Relaxed structures: Im-3m Na(100) on Fm-3m PmPo(100)

5 cells of Na(100) on 4 of PmPo(100), with [012] along [011]; the film is strained by −2.7% and −2.7% in the plane and +4.3% along its normal. The learned potential PET-MAD placed the film on the substrate, for up to three pairs of terminations. DFT then relaxed up to 6 Å on each side of the interface, with the rest of the substrate held and the rest of the film rigid, and the same atoms of each slab alone.

The interface (Na30Pm16Po16), relaxed in r2SCAN+rVV10:
62
Lattice="9.1018 0 0 0 9.1018 0 0 0 38.4" pbc="T T F"
Po 0.013 4.548 7.001
Po 4.564 4.548 7.001
Po 0.013 9.099 7.001
Po 4.564 9.099 7.001
Pm 2.294 2.276 7.606
Pm 6.845 2.276 7.606
Pm 2.294 6.827 7.606
Pm 6.845 6.827 7.606
Pm 0.011 0.002 10.487
Pm 4.562 0.002 10.487
Pm 0.011 4.553 10.487
Pm 4.562 4.553 10.487
Po 2.282 2.277 10.749
Po 6.833 2.277 10.749
Po 2.282 6.828 10.749
Po 6.833 6.828 10.749
Po 0.029 0.02 13.678
Po 4.521 0.028 13.688
Po 0.018 4.529 13.682
Po 4.531 4.523 13.69
Pm 6.819 6.833 14.204
Pm 6.828 2.269 14.388
Pm 2.278 6.82 14.388
Pm 2.27 2.28 14.529
Pm 9.091 0.042 16.808
Pm 0.034 4.531 16.817
Pm 4.528 4.532 16.833
Pm 4.524 9.098 16.827
Po 6.84 6.814 17.422
Po 6.809 2.278 17.66
Po 2.254 6.843 17.658
Po 2.268 2.269 17.86
Na 4.795 1.73 20.305
Na 2.779 5.047 20.344
Na 1.464 8.774 20.32
Na 8.469 3.098 20.375
Na 6.501 7.03 20.463
Na 0.173 6.035 22.63
Na 7.561 0.531 22.673
Na 5.668 4.291 22.659
Na 3.926 7.906 22.706
Na 2.062 2.394 22.757
Na 4.821 1.526 24.821
Na 8.397 3.316 24.81
Na 2.94 5.167 24.815
Na 1.157 8.751 24.827
Na 6.61 6.958 24.868
Na 7.515 0.593 26.906
Na 2.054 2.414 26.906
Na 5.694 4.234 26.906
Na 0.233 6.054 26.906
Na 3.874 7.875 26.906
Na 4.784 1.502 29.066
Na 8.425 3.322 29.066
Na 2.963 5.143 29.066
Na 6.604 6.963 29.066
Na 1.143 8.783 29.066
Na 7.517 0.59 31.325
Na 2.057 2.411 31.325
Na 5.697 4.231 31.325
Na 0.236 6.051 31.325
Na 3.877 7.872 31.325

The strained slab of Im-3m Na(100) alone (Na30), relaxed in r2SCAN+rVV10:
30
Lattice="9.1018 0 0 0 9.1018 0 0 0 24" pbc="T T F"
Na 4.79 1.501 6.508
Na 8.431 3.322 6.508
Na 2.97 5.142 6.508
Na 6.611 6.963 6.508
Na 1.15 8.783 6.508
Na 7.518 0.594 8.766
Na 2.057 2.414 8.766
Na 5.698 4.234 8.766
Na 0.237 6.055 8.766
Na 3.877 7.875 8.766
Na 4.786 1.503 10.927
Na 8.427 3.324 10.927
Na 2.966 5.144 10.927
Na 6.607 6.964 10.927
Na 1.145 8.785 10.927
Na 7.518 0.595 13.074
Na 2.057 2.416 13.074
Na 5.698 4.236 13.074
Na 0.237 6.056 13.074
Na 3.877 7.877 13.074
Na 4.787 1.504 15.233
Na 8.428 3.324 15.233
Na 2.967 5.145 15.233
Na 6.608 6.965 15.233
Na 1.147 8.785 15.233
Na 7.521 0.592 17.492
Na 2.06 2.413 17.492
Na 5.701 4.233 17.492
Na 0.24 6.053 17.492
Na 3.88 7.874 17.492
